Relaxed structures from a DFT study of one Mg atom on free-standing monolayer GaS with one S vacancy in the upper face

They can include metastable forms and reference structures, such as a clean host or a free molecule. Learned potentials proposed many of the starting structures, and made any amorphous part.

A slab (Ga32MgS31), relaxed in r2SCAN+rVV10:
64
Lattice="14.3082 0 0 -7.1541 12.3913 0 0 0 19" pbc="T T F"
S 0.153 0.017 6.788
S 1.836 3.226 6.839
S -3.418 12.347 6.773
S -1.756 3.061 7.02
S 5.417 3.12 7.004
S -0.007 6.193 7.011
S 3.616 6.27 7.009
S -1.777 9.266 7.005
S 8.952 9.265 7.002
S 7.241 0 7.097
S 10.786 0.005 7.132
S 8.975 3.06 7.113
S 10.731 6.149 7.085
S 7.161 6.21 7.067
S 1.789 9.302 7.073
S 5.34 9.355 7.104
Ga 2.006 1.11 7.828
Ga 5.37 1.024 8.031
Ga 3.601 4.172 8.02
Ga -3.56 10.367 8.004
Ga 7.209 10.44 7.984
Ga 12.713 0.967 8.052
Ga 0.043 4.104 8.059
Ga 7.179 4.132 8.13
Ga 10.792 4.072 8.147
Ga -1.78 7.218 8.107
Ga 1.78 7.21 8.088
Ga 8.956 7.23 8.129
Ga 5.383 7.276 8.12
Ga -0.021 10.308 8.122
Ga 9.005 1.015 8.225
Ga 3.537 10.352 8.197
Ga 1.762 1.223 10.233
Ga 13.665 0.866 10.276
Ga 7.024 10.569 10.438
Ga 5.227 1.033 10.465
Ga 0.011 4.067 10.515
Ga 3.614 4.186 10.461
Ga 1.708 7.142 10.52
Ga -1.838 7.206 10.54
Ga -3.679 10.391 10.45
Ga 10.813 3.975 10.585
Ga 7.177 4.127 10.567
Ga 5.345 7.215 10.561
Ga 8.908 7.252 10.564
Ga -0.13 10.294 10.556
Ga 3.316 10.283 10.637
Ga 8.875 1 10.673
S 3.38 0.062 11.493
S 12.654 2.782 11.532
S 1.878 3.156 11.533
S 8.799 9.423 11.525
S 5.353 3.098 11.558
S -0.071 6.124 11.608
S 10.712 6.13 11.602
S 3.557 6.22 11.614
S 1.596 9.145 11.648
S -1.946 9.294 11.587
S 5.287 9.366 11.622
S -0.185 12.384 11.588
S 8.954 3.088 11.684
S 7.132 6.211 11.651
S 3.053 12.102 12.072
Mg 5.364 11.905 12.227

A slab (Ga32MgS31), relaxed in r2SCAN+rVV10:
64
Lattice="14.3082 0 0 -7.1541 12.3913 0 0 0 19" pbc="T T F"
S 14.13 0.031 6.785
S -1.863 3.239 6.836
S 3.392 12.36 6.772
S 1.73 3.074 7.016
S 8.864 3.133 7.001
S -0.02 6.206 7.008
S 10.665 6.283 7.007
S 1.75 9.279 7.002
S 5.33 9.278 7
S 3.496 0.019 7.127
S 7.041 0.013 7.094
S 5.307 3.073 7.11
S 3.55 6.162 7.083
S 7.121 6.223 7.065
S -1.817 9.315 7.07
S -5.367 9.368 7.105
Ga 12.277 1.123 7.827
Ga 8.912 1.037 8.028
Ga 10.681 4.184 8.017
Ga 3.533 10.38 8.002
Ga 7.073 10.454 7.98
Ga 1.568 0.982 8.05
Ga -0.07 4.117 8.056
Ga 3.49 4.084 8.144
Ga 7.102 4.145 8.127
Ga -1.807 7.223 8.085
Ga 1.753 7.23 8.105
Ga 5.325 7.243 8.127
Ga 8.898 7.288 8.119
Ga -0.006 10.321 8.119
Ga 5.276 1.028 8.221
Ga -3.564 10.367 8.194
Ga 12.523 1.232 10.233
Ga 0.62 0.876 10.277
Ga 3.651 10.404 10.448
Ga 7.255 10.581 10.436
Ga 9.054 1.046 10.463
Ga -0.038 4.08 10.511
Ga 10.669 4.197 10.458
Ga -1.735 7.154 10.518
Ga 1.811 7.218 10.538
Ga 3.468 3.987 10.582
Ga 7.105 4.14 10.564
Ga 8.936 7.226 10.559
Ga 5.372 7.262 10.562
Ga -3.343 10.298 10.634
Ga 0.103 10.306 10.553
Ga 5.407 1.013 10.67
S 10.901 0.074 11.49
S 1.627 2.798 11.53
S 12.405 3.168 11.53
S 5.481 9.434 11.523
S 7.312 0.005 11.585
S 8.929 3.111 11.556
S 0.044 6.136 11.605
S 3.569 6.143 11.6
S -3.584 6.231 11.612
S -1.623 9.157 11.645
S 1.919 9.306 11.585
S -5.315 9.38 11.618
S 5.328 3.1 11.681
S 7.149 6.223 11.65
S -3.079 12.115 12.068
Mg -5.389 11.917 12.228

A slab (Ga32MgS31), relaxed in r2SCAN+rVV10:
64
Lattice="14.3082 0 0 -7.1541 12.3913 0 0 0 19" pbc="T T F"
Mg -0.058 2.09 6.328
S 0.05 0.001 7.927
S 3.595 0.009 8.004
S 1.756 3.115 8.044
S 5.377 3.095 8.038
S -0.013 6.193 8.05
S 3.563 6.198 8.03
S 7.159 6.18 8.029
S -5.345 9.266 7.968
S -1.794 9.298 8.031
S 1.775 9.299 8.037
S 5.327 9.272 7.972
S 7.178 0.012 8.076
S 10.779 0 8.089
S 8.966 3.081 8.056
S 10.738 6.175 8.06
S -1.742 3.055 8.151
Ga 5.364 1.026 9.127
Ga 7.171 4.123 9.118
Ga 3.619 4.153 9.114
Ga -1.795 7.246 9.13
Ga 1.777 7.244 9.12
Ga 5.369 7.232 9.087
Ga 8.938 7.236 9.103
Ga 7.148 10.248 9.053
Ga -3.593 10.331 9.087
Ga -0.009 10.326 9.126
Ga 3.576 10.303 9.134
Ga 12.596 0.927 9.244
Ga 1.821 1.009 9.153
Ga 8.98 1.022 9.165
Ga 10.699 4.139 9.172
Ga 0.02 4.19 9.228
Ga 5.363 7.231 11.525
Ga 8.903 7.285 11.545
Ga -3.67 10.381 11.525
Ga 6.958 10.528 11.514
Ga 13.099 0.693 11.637
Ga 5.298 1.036 11.567
Ga 9.042 1.01 11.604
Ga 1.482 1.088 11.599
Ga 3.566 4.13 11.557
Ga 7.184 4.114 11.558
Ga 10.796 4.07 11.615
Ga -1.819 7.268 11.569
Ga 1.762 7.253 11.562
Ga -0.04 10.341 11.563
Ga 3.565 10.329 11.58
Ga -0.01 4.164 11.663
S 8.805 9.409 12.545
S 7.144 0.018 12.612
S 3.409 0.053 12.577
S -1.72 2.985 12.615
S 5.366 3.108 12.616
S 3.565 6.208 12.597
S 7.147 6.194 12.604
S 10.707 6.21 12.606
S -1.87 9.347 12.611
S 1.75 9.312 12.635
S 5.334 9.26 12.625
S 3.737 12.381 12.604
S 8.967 3.086 12.654
S 1.802 3.15 12.672
S -0.03 6.257 12.664

A slab (Ga32MgS31), relaxed in r2SCAN+rVV10:
64
Lattice="14.3082 0 0 -7.1541 12.3913 0 0 0 19" pbc="T T F"
Mg 12.485 1.051 6.32
S 3.588 0.008 8.008
S 14.302 0.002 7.966
S 1.788 3.138 8.004
S 3.565 6.201 8.041
S 7.157 6.184 8.05
S -1.801 9.3 8.044
S 5.329 9.272 8.002
S 8.942 9.278 8.007
S 7.179 0.013 8.086
S 5.376 3.1 8.05
S 8.959 3.088 8.074
S -0.018 6.198 8.051
S 10.732 6.166 8.086
S 1.777 9.307 8.05
S 10.808 0.022 8.172
S 12.539 3.019 8.172
Ga 5.353 1.033 9.129
Ga 1.812 1.072 9.095
Ga 3.581 4.137 9.111
Ga 7.157 4.128 9.138
Ga -1.796 7.243 9.14
Ga 1.775 7.235 9.122
Ga 5.361 7.22 9.11
Ga 8.936 7.237 9.129
Ga -3.6 10.338 9.102
Ga -0.017 10.325 9.139
Ga 7.131 10.282 9.093
Ga 8.94 1.053 9.198
Ga 10.713 4.122 9.198
Ga 0.055 4.16 9.172
Ga 3.579 10.263 9.171
Ga 12.638 0.963 9.402
Ga 3.574 4.138 11.55
Ga 5.358 7.227 11.549
Ga -3.671 10.38 11.538
Ga 5.299 1.041 11.57
Ga 9.037 1.009 11.639
Ga 1.517 1.108 11.56
Ga -0.011 4.146 11.621
Ga 7.182 4.114 11.578
Ga 10.799 4.061 11.64
Ga 1.761 7.244 11.564
Ga -1.822 7.263 11.576
Ga 8.902 7.281 11.569
Ga -0.047 10.337 11.576
Ga 3.56 10.328 11.62
Ga 6.954 10.521 11.558
Ga 13.148 0.672 11.762
S 7.135 0.014 12.624
S 3.41 0.059 12.573
S -1.705 2.986 12.644
S 5.363 3.108 12.628
S -0.032 6.235 12.647
S 3.56 6.205 12.613
S 7.144 6.192 12.627
S 10.709 6.205 12.624
S -1.873 9.342 12.624
S 1.739 9.302 12.645
S 8.808 9.407 12.572
S 3.717 12.375 12.642
S 8.964 3.085 12.68
S 1.804 3.151 12.659
S 5.328 9.253 12.658

A slab (Ga32MgS31), relaxed in r2SCAN+rVV10:
64
Lattice="14.3082 0 0 -7.1541 12.3913 0 0 0 19" pbc="T T F"
Mg 7.151 8.29 5.555
S -0.002 0.066 8.649
S 3.581 0.061 8.828
S 10.724 0.061 8.829
S -1.789 3.169 8.826
S 1.785 3.169 8.826
S -0.002 6.269 8.827
S 7.152 6.254 8.849
S -5.36 9.36 8.825
S -1.784 9.357 8.829
S 1.781 9.357 8.829
S 5.356 9.36 8.825
S 7.152 0.069 8.866
S 5.367 3.163 8.852
S 8.938 3.163 8.852
S -3.582 6.259 8.858
S 3.578 6.259 8.858
Ga 1.737 1.069 9.832
Ga 12.568 1.069 9.833
Ga 7.152 10.452 9.829
Ga 5.351 1.099 9.924
Ga 8.953 1.099 9.924
Ga -0.002 4.206 9.9
Ga 3.571 4.185 9.92
Ga 7.152 4.191 9.934
Ga 10.734 4.185 9.92
Ga -1.784 7.298 9.914
Ga 1.781 7.298 9.914
Ga 5.369 7.303 9.917
Ga 8.935 7.303 9.917
Ga -3.567 10.389 9.906
Ga -0.002 10.383 9.917
Ga 3.563 10.388 9.906
Ga 1.554 0.968 12.289
Ga 12.751 0.967 12.29
Ga -0.002 4.19 12.335
Ga -3.583 10.397 12.341
Ga 3.58 10.397 12.341
Ga 7.152 10.653 12.287
Ga 5.319 1.099 12.361
Ga 8.986 1.099 12.361
Ga 3.554 4.158 12.358
Ga 7.152 4.191 12.375
Ga 10.75 4.158 12.358
Ga -1.786 7.297 12.354
Ga 1.783 7.297 12.354
Ga 5.385 7.329 12.355
Ga 8.92 7.329 12.355
Ga -0.002 10.386 12.357
S 3.457 0.076 13.377
S 7.152 0.069 13.411
S 10.848 0.076 13.377
S -1.739 3.061 13.373
S 1.736 3.062 13.373
S 5.351 3.157 13.444
S 8.953 3.157 13.445
S -0.002 6.25 13.427
S -3.581 6.259 13.409
S 3.578 6.259 13.409
S 7.152 6.272 13.436
S -1.8 9.364 13.433
S 1.796 9.364 13.433
S -5.432 9.453 13.372
S 5.428 9.452 13.372

A slab (Ga32MgS31), relaxed in r2SCAN+rVV10:
64
Lattice="14.3082 0 0 -7.1541 12.3913 0 0 0 19" pbc="T T F"
Mg 5.313 11.398 6.329
S 7.175 12.344 7.93
S 1.787 3.139 7.98
S 5.38 3.1 8.033
S -0.011 6.203 8.04
S 3.567 6.204 8.033
S 7.162 6.186 8.04
S -1.794 9.295 8.033
S 5.332 9.308 8.041
S 8.946 9.271 8.004
S -3.546 12.388 7.974
S 7.174 0.004 8.064
S -1.765 3.055 8.093
S 8.968 3.085 8.059
S 10.734 6.167 8.077
S 1.784 9.305 8.053
S 3.635 12.371 8.152
Ga 5.356 1.032 9.108
Ga 1.849 1.075 9.062
Ga 0.019 4.142 9.139
Ga 3.576 4.126 9.092
Ga 7.169 4.118 9.122
Ga -1.792 7.236 9.128
Ga 1.77 7.23 9.122
Ga 5.366 7.178 9.116
Ga 8.948 7.231 9.128
Ga -3.589 10.336 9.088
Ga -0.019 10.322 9.132
Ga 7.189 10.304 9.15
Ga 12.648 1.018 9.246
Ga 8.918 1.056 9.176
Ga 10.759 4.103 9.168
Ga 3.537 10.279 9.226
Ga 5.296 1.039 11.549
Ga 1.508 1.098 11.524
Ga 3.572 4.13 11.53
Ga -3.671 10.377 11.527
Ga 13.107 0.707 11.638
Ga 9.029 1.007 11.618
Ga -0.009 4.142 11.585
Ga 7.182 4.112 11.561
Ga 10.801 4.057 11.607
Ga 1.755 7.24 11.564
Ga 5.362 7.237 11.559
Ga -1.821 7.257 11.565
Ga 8.908 7.283 11.567
Ga -0.048 10.333 11.57
Ga 6.963 10.558 11.596
Ga 3.548 10.318 11.661
S 3.407 0.06 12.548
S 7.131 0.014 12.608
S -1.701 2.97 12.609
S 1.801 3.142 12.63
S 5.363 3.105 12.609
S -0.034 6.224 12.637
S 3.562 6.2 12.599
S 7.147 6.19 12.618
S 10.712 6.197 12.614
S -1.875 9.339 12.613
S 8.818 9.407 12.579
S 3.717 12.389 12.612
S 8.966 3.083 12.656
S 1.724 9.292 12.664
S 5.333 9.258 12.67

A slab (Ga32MgS31), relaxed in r2SCAN+rVV10:
64
Lattice="14.3082 0 0 -7.1541 12.3913 0 0 0 19" pbc="T T F"
S 0.145 0.175 6.778
S 1.811 3.352 6.968
S -3.418 12.365 7.003
S 5.39 3.138 7.222
S -0.024 6.263 7.242
S -5.36 9.296 7.205
S 7.254 0.024 7.285
S 8.962 3.092 7.338
S 7.136 6.229 7.321
S 10.708 6.194 7.319
S 3.622 6.322 7.283
S -1.773 9.308 7.263
S 12.517 3.059 7.396
S 1.836 9.354 7.354
S 5.401 9.383 7.386
S 3.644 12.388 7.424
Ga 1.98 1.225 7.898
Ga 7.266 10.595 8.098
Ga 5.391 1.039 8.243
Ga 3.568 4.197 8.232
Ga -3.586 10.383 8.238
Ga 12.769 0.907 8.275
Ga 0.047 4.181 8.273
Ga 1.776 7.263 8.344
Ga 7.151 4.14 8.359
Ga 10.721 4.137 8.431
Ga -1.804 7.255 8.354
Ga 5.392 7.303 8.425
Ga 8.922 7.265 8.37
Ga 0 10.356 8.36
Ga 8.988 1.046 8.454
Ga 3.611 10.346 8.52
Ga 7.095 12.107 10.015
Ga 1.861 1.118 10.325
Ga 5.303 1.024 10.681
Ga -0.033 4.15 10.716
Ga 3.496 4.095 10.67
Ga -3.721 10.381 10.683
Ga 7.114 4.107 10.794
Ga -1.859 7.246 10.787
Ga 1.705 7.214 10.773
Ga 8.851 7.243 10.808
Ga -0.108 10.334 10.79
Ga 8.89 1.002 10.9
Ga 10.679 4.153 10.861
Ga 5.285 7.167 10.866
Ga 3.454 10.287 10.977
Mg 12.437 0.961 11.344
Ga 6.789 10.341 11.521
S 3.44 0.066 11.674
S 1.724 3.002 11.69
S 5.281 3.079 11.773
S 3.469 6.107 11.83
S -0.064 6.194 11.838
S -1.944 9.336 11.807
S 7.024 0.007 11.86
S 8.888 3.099 11.922
S -1.791 3.248 11.919
S 7.104 6.164 11.898
S 10.651 6.247 11.881
S 1.615 9.236 11.904
S 8.833 9.324 11.88
S 3.338 12.271 12.148
S 5.066 9.07 12.221

A slab (Ga32MgS31), relaxed in r2SCAN+rVV10:
64
Lattice="14.3082 0 0 -7.1541 12.3913 0 0 0 19" pbc="T T F"
S 1.755 3.208 7.038
S -5.296 9.202 6.964
S 5.253 9.266 7.039
S -3.464 12.375 6.965
S 3.538 6.218 7.094
S 7.214 0.018 7.175
S 5.355 3.115 7.163
S 10.745 6.133 7.175
S -0.036 6.188 7.198
S 7.134 6.195 7.163
S -1.794 9.296 7.162
S 1.777 9.327 7.197
S 10.78 0.02 7.294
S 12.526 3.045 7.294
S 8.966 3.083 7.256
S -7.012 12.308 7.66
Ga -3.626 10.353 8.134
Ga 5.384 1.021 8.192
Ga 2.144 1.224 8.164
Ga 7.141 4.137 8.248
Ga 3.541 4.178 8.19
Ga -1.817 7.237 8.249
Ga 1.771 7.238 8.221
Ga 5.306 7.234 8.19
Ga 8.961 7.217 8.191
Ga 7.166 9.922 8.164
Ga -0.022 10.345 8.249
Ga 8.949 1.026 8.344
Ga 0.012 4.129 8.303
Ga 10.739 4.127 8.344
Ga 3.583 10.315 8.303
Ga 12.498 1.044 8.456
Ga 14.186 0.07 10.108
Ga 5.275 1.041 10.635
Ga 1.884 1.31 10.575
Ga 3.537 4.197 10.639
Ga 5.288 7.228 10.639
Ga 8.889 7.301 10.635
Ga 6.962 10.104 10.576
Ga -3.715 10.404 10.593
Ga 7.129 4.144 10.676
Ga -1.859 7.281 10.68
Ga 1.745 7.253 10.653
Ga -0.081 10.359 10.68
Ga 8.862 1.008 10.793
Ga -0.035 4.185 10.759
Ga 10.711 4.211 10.793
Ga 3.511 10.328 10.759
Mg 12.18 1.228 11.258
S 3.469 0.052 11.716
S 5.311 3.119 11.694
S 3.524 6.226 11.748
S 7.109 6.23 11.694
S -0.043 6.288 11.745
S 1.686 9.283 11.746
S -1.92 9.369 11.69
S 8.842 9.359 11.717
S 7.018 0.02 11.776
S 8.901 3.121 11.8
S 1.799 3.22 11.822
S 10.645 6.302 11.776
S 5.265 9.222 11.822
S -1.806 3.408 12.035
S 3.299 12.25 12.036

A slab (Ga32MgS31), relaxed in r2SCAN+rVV10:
64
Lattice="14.3082 0 0 -7.1541 12.3913 0 0 0 19" pbc="T T F"
S -1.784 3.148 7.122
S 1.78 3.148 7.122
S -5.321 9.275 7.122
S 5.317 9.275 7.122
S -3.539 12.36 7.122
S 3.535 12.361 7.122
S 5.355 3.093 7.198
S 8.95 3.093 7.198
S -3.571 6.2 7.162
S -0.002 6.189 7.229
S 3.567 6.2 7.162
S 7.152 6.206 7.198
S -1.796 9.297 7.228
S 1.792 9.297 7.228
S -0.002 12.383 7.162
S 14.306 0 7.642
Ga 5.373 1.012 8.251
Ga 8.932 1.012 8.251
Ga 2.045 1.182 8.312
Ga 12.259 1.182 8.313
Ga -0.002 4.108 8.277
Ga 3.561 4.149 8.251
Ga 7.152 4.131 8.252
Ga 10.743 4.149 8.251
Ga -1.802 7.222 8.275
Ga 1.798 7.222 8.275
Ga 5.341 7.231 8.251
Ga 8.964 7.231 8.251
Ga 7.152 10.029 8.311
Ga -3.599 10.338 8.277
Ga -0.002 10.339 8.275
Ga 3.595 10.338 8.277
Mg 14.307 -0.001 10.13
Ga 5.386 1.019 10.694
Ga 8.919 1.019 10.694
Ga -0.002 4.098 10.737
Ga 7.152 4.131 10.681
Ga 3.574 4.157 10.694
Ga 10.731 4.157 10.694
Ga -1.804 7.221 10.708
Ga 1.8 7.221 10.708
Ga 5.34 7.216 10.694
Ga 8.964 7.216 10.694
Ga -3.608 10.343 10.736
Ga -0.002 10.342 10.708
Ga 3.604 10.343 10.736
Ga 2.08 1.202 10.789
Ga 12.226 1.201 10.79
Ga 7.152 9.986 10.788
S 5.365 3.099 11.743
S 8.94 3.099 11.743
S 7.152 6.195 11.743
S 7.152 0.001 11.797
S -0.002 6.194 11.76
S 3.575 6.196 11.797
S 10.729 6.196 11.797
S -1.792 9.295 11.76
S 1.788 9.295 11.76
S -1.831 3.19 11.878
S 1.827 3.191 11.878
S -5.308 9.212 11.878
S 5.304 9.212 11.878
S -3.479 12.381 11.878
S 3.475 12.381 11.878

A slab (Ga32MgS31), relaxed in r2SCAN+rVV10:
64
Lattice="14.3082 0 0 -7.1541 12.3913 0 0 0 19" pbc="T T F"
S -1.757 3.209 7.039
S 5.295 9.203 6.963
S -5.255 9.267 7.039
S 3.462 12.377 6.963
S -3.54 6.219 7.093
S 7.092 0.019 7.174
S 8.952 3.116 7.163
S 3.562 6.135 7.174
S 0.033 6.189 7.198
S 7.173 6.196 7.163
S -1.779 9.328 7.198
S 1.792 9.297 7.162
S 3.527 0.021 7.293
S 1.781 3.046 7.293
S 5.341 3.084 7.256
S 7.011 12.31 7.655
Ga 3.624 10.354 8.133
Ga 8.923 1.022 8.19
Ga 12.162 1.224 8.162
Ga 7.165 4.138 8.248
Ga 10.766 4.18 8.19
Ga -1.774 7.238 8.221
Ga 1.815 7.237 8.249
Ga 5.345 7.218 8.19
Ga 9.001 7.236 8.19
Ga 7.14 9.923 8.163
Ga 0.02 10.347 8.249
Ga 5.358 1.027 8.344
Ga -0.013 4.129 8.303
Ga 3.567 4.129 8.343
Ga -3.586 10.317 8.303
Ga 1.808 1.046 8.455
Ga 0.119 0.071 10.106
Ga 9.033 1.042 10.634
Ga 12.422 1.309 10.575
Ga 10.769 4.199 10.639
Ga 9.019 7.229 10.639
Ga 5.417 7.303 10.634
Ga 7.344 10.106 10.576
Ga 3.713 10.405 10.592
Ga 7.177 4.145 10.675
Ga -1.747 7.253 10.653
Ga 1.857 7.281 10.68
Ga 0.079 10.361 10.68
Ga 5.445 1.009 10.793
Ga 0.033 4.185 10.759
Ga 3.595 4.213 10.792
Ga -3.514 10.329 10.759
Mg 2.131 1.231 11.255
S 10.837 0.053 11.717
S 8.995 3.119 11.692
S -3.526 6.227 11.749
S 7.198 6.232 11.693
S 0.041 6.289 11.745
S -1.688 9.284 11.745
S 1.918 9.369 11.688
S 5.463 9.36 11.717
S 7.289 0.022 11.775
S 5.405 3.122 11.8
S -1.802 3.22 11.821
S 3.662 6.303 11.775
S -5.267 9.223 11.822
S 1.804 3.41 12.037
S -3.3 12.251 12.037

A slab (Ga32MgS31), relaxed in r2SCAN+rVV10:
64
Lattice="14.3082 0 0 -7.1541 12.3913 0 0 0 19" pbc="T T F"
S 1.761 3.187 7.114
S -5.301 9.207 7.05
S 5.274 9.271 7.114
S -3.47 12.378 7.051
S 7.158 0.015 7.212
S 5.335 3.116 7.231
S -1.79 3.25 7.165
S 3.527 6.224 7.176
S 7.123 6.211 7.232
S 10.719 6.184 7.211
S -1.807 9.303 7.231
S 3.444 12.315 7.162
S 8.937 3.101 7.251
S -0.015 6.22 7.266
S 1.76 9.294 7.266
S -6.908 12.248 7.905
Mg 12.507 1.038 7.974
Ga -3.632 10.357 8.22
Ga 5.374 1.022 8.265
Ga 8.932 1.022 8.303
Ga 2.19 1.236 8.293
Ga -0.012 4.137 8.31
Ga 7.131 4.143 8.288
Ga 10.734 4.145 8.303
Ga 3.531 4.184 8.266
Ga -1.822 7.24 8.297
Ga 1.767 7.24 8.319
Ga 5.295 7.24 8.265
Ga 8.956 7.225 8.265
Ga 7.178 9.874 8.292
Ga -0.028 10.348 8.297
Ga 3.565 10.333 8.31
Ga 14.237 0.04 10.287
Ga 5.3 1.042 10.708
Ga 1.925 1.293 10.709
Ga 3.526 4.2 10.715
Ga 7.107 4.157 10.715
Ga 5.28 7.237 10.715
Ga -1.852 7.266 10.727
Ga 8.901 7.28 10.708
Ga 6.997 10.076 10.709
Ga -3.696 10.394 10.686
Ga -0.065 10.361 10.727
Ga 8.859 1.055 10.753
Ga -0.034 4.148 10.771
Ga 10.669 4.192 10.753
Ga 1.751 7.25 10.753
Ga 3.545 10.348 10.771
Ga 12.206 1.214 10.862
S 3.53 0.037 11.829
S 7.085 0.028 11.818
S 5.311 3.123 11.761
S 8.888 3.129 11.811
S -0.064 6.24 11.806
S 3.528 6.223 11.84
S 7.105 6.23 11.76
S 10.671 6.242 11.818
S 1.719 9.326 11.805
S 8.887 9.315 11.829
S -1.888 9.35 11.755
S 10.61 0.006 11.95
S 1.785 3.234 11.905
S 12.453 3.2 11.949
S 5.245 9.228 11.904

A slab (Ga32MgS31), relaxed in r2SCAN+rVV10:
64
Lattice="14.3082 0 0 -7.1541 12.3913 0 0 0 19" pbc="T T F"
S -5.248 9.157 6.773
S 5.277 9.168 6.842
S 7.216 12.23 6.79
S 3.531 6.104 7.013
S 7.16 6.119 7.006
S -1.76 9.277 7.007
S 1.787 9.281 7.014
S -3.548 12.378 7.002
S 3.624 12.362 7.021
S 7.194 0.003 7.088
S 12.542 3.028 7.136
S 1.72 3.071 7.107
S 5.355 3.066 7.072
S 8.99 3.069 7.117
S 10.774 6.1 7.1
S -0.008 6.171 7.077
Ga 7.196 10.078 7.828
Ga 1.718 0.91 7.985
Ga 5.341 7.167 8.022
Ga 8.952 7.209 8.033
Ga -3.606 10.271 8.005
Ga 12.672 0.877 8.054
Ga 5.37 0.999 8.132
Ga 9.024 0.989 8.15
Ga 3.542 4.071 8.124
Ga 7.164 4.088 8.133
Ga -1.785 7.236 8.126
Ga 1.799 7.225 8.092
Ga 0.013 10.304 8.109
Ga 3.62 10.283 8.062
Ga -0.044 4.133 8.203
Ga 10.777 4.064 8.229
Ga 6.973 10.231 10.235
Ga 13.234 0.102 10.279
Ga 1.51 1.006 10.439
Ga 5.334 7.148 10.463
Ga 1.822 7.322 10.524
Ga 8.873 7.327 10.468
Ga 3.636 10.331 10.518
Ga -3.687 10.363 10.452
Ga -0.006 10.361 10.543
Ga 5.327 1.03 10.568
Ga 9.119 1.021 10.587
Ga 3.576 4.134 10.565
Ga 7.168 4.092 10.571
Ga -0.095 4.359 10.644
Ga -1.827 7.338 10.56
Ga 10.725 4.185 10.678
S 3.391 0.041 11.528
S 11.071 0.023 11.537
S 5.357 9.166 11.536
S 8.789 9.413 11.494
S 7.201 0.03 11.604
S 1.684 3.11 11.629
S 3.545 6.18 11.618
S 7.146 6.187 11.561
S 10.645 6.34 11.591
S -1.87 9.412 11.589
S 1.814 9.372 11.611
S 5.34 3.089 11.655
S 8.956 3.073 11.688
S 0.031 6.419 11.653
S -1.801 3.678 12.078
Mg -0.479 1.771 12.227

A slab (Ga32MgS31), relaxed in r2SCAN+rVV10:
64
Lattice="14.3082 0 0 -7.1541 12.3913 0 0 0 19" pbc="T T F"
S 0.342 0.073 6.693
S 1.828 3.333 7.007
S -3.381 12.343 7.091
S -1.821 3.278 7.223
S 7.209 0.012 7.326
S 5.378 3.128 7.286
S 8.922 3.102 7.345
S -0.005 6.301 7.284
S 10.666 6.266 7.348
S -1.787 9.308 7.335
S 7.127 6.246 7.397
S 3.62 6.325 7.365
S 1.816 9.33 7.421
S 8.904 9.32 7.381
S 5.386 9.393 7.431
S 3.511 12.333 7.441
Mg 12.76 0.99 7.822
Ga 1.992 1.192 7.928
Ga 0.022 4.191 8.231
Ga 7.201 10.679 8.166
Ga 5.392 1.032 8.325
Ga 3.561 4.189 8.291
Ga -3.583 10.379 8.344
Ga 7.134 4.146 8.405
Ga 10.71 4.172 8.366
Ga -1.811 7.25 8.394
Ga 1.77 7.26 8.424
Ga -0.008 10.354 8.418
Ga 8.943 1.049 8.452
Ga 5.387 7.322 8.496
Ga 8.905 7.272 8.471
Ga 3.591 10.338 8.554
Ga 7.076 12.062 10.209
Ga 1.857 1.078 10.362
Ga -0.024 4.084 10.673
Ga 3.491 4.076 10.727
Ga 5.307 1.006 10.76
Ga 7.09 4.1 10.84
Ga 10.643 4.12 10.799
Ga -1.847 7.205 10.827
Ga -3.678 10.342 10.791
Ga 12.334 0.911 10.929
Ga 8.843 1.019 10.889
Ga 1.708 7.183 10.853
Ga 5.291 7.165 10.94
Ga 8.878 7.175 10.902
Ga -0.085 10.314 10.851
Ga 3.496 10.254 11.01
Ga 6.912 10.227 11.627
S 3.444 0.045 11.749
S 1.707 2.973 11.714
S 12.48 3.025 11.776
S 5.274 3.064 11.843
S 8.886 3.092 11.935
S -0.079 6.101 11.869
S 3.478 6.087 11.899
S 10.696 6.149 11.929
S -1.895 9.285 11.887
S -0.103 12.378 11.932
S 7.098 6.137 11.978
S 1.648 9.233 11.975
S 8.933 9.22 12.032
S 3.444 12.352 12.072
S 5.095 9.071 12.307

A slab (Ga32MgS31), relaxed in r2SCAN+rVV10:
64
Lattice="14.3082 0 0 -7.1541 12.3913 0 0 0 19" pbc="T T F"
S -7.01 12.309 7.026
S -1.738 3.087 7.25
S -5.276 9.238 7.248
S -3.482 12.344 7.248
S 3.612 12.356 7.248
S 1.84 3.063 7.271
S 5.407 3.067 7.302
S -3.524 6.184 7.26
S 0.053 6.178 7.274
S 3.631 6.166 7.307
S 7.204 6.178 7.302
S -1.711 9.25 7.284
S 1.831 9.259 7.273
S 5.423 9.269 7.27
S 0.035 12.353 7.258
S 8.967 3.086 7.353
Ga 12.752 0.899 8.248
Ga 1.835 0.951 8.249
Ga 0.036 4.105 8.319
Ga -3.5 10.283 8.329
Ga 3.619 10.31 8.317
Ga 7.25 10.328 8.251
Ga 5.432 0.99 8.359
Ga 8.991 0.998 8.374
Ga 3.614 4.091 8.364
Ga 7.17 4.123 8.389
Ga 10.788 4.106 8.376
Ga -1.746 7.187 8.357
Ga 1.831 7.206 8.358
Ga 5.419 7.218 8.364
Ga 9.014 7.195 8.359
Ga 0.058 10.311 8.356
Ga 11.288 1.748 9.978
Ga 1.711 0.815 10.705
Ga 3.624 10.316 10.75
Ga 7.303 10.511 10.707
Ga 5.374 0.996 10.807
Ga 8.825 1.012 10.826
Ga 0.033 4.097 10.752
Ga 3.584 4.069 10.801
Ga 7.132 4.145 10.823
Ga 10.691 4.248 10.829
Ga -1.744 7.196 10.807
Ga 1.827 7.207 10.793
Ga 8.979 7.243 10.807
Ga 5.423 7.254 10.801
Ga -3.502 10.284 10.769
Ga 0.052 10.306 10.806
Mg 13.24 0.627 11.439
S 1.761 2.937 11.794
S -1.745 3.053 11.823
S -5.343 9.345 11.83
S 5.491 9.398 11.792
S -3.607 12.347 11.83
S 3.645 12.38 11.817
S 5.365 3.061 11.894
S 8.925 3.109 11.877
S 0.052 6.149 11.866
S 3.621 6.171 11.857
S 7.186 6.216 11.894
S -1.73 9.262 11.872
S 1.856 9.273 11.865
S -3.544 6.272 11.974
S -0.046 12.327 11.972
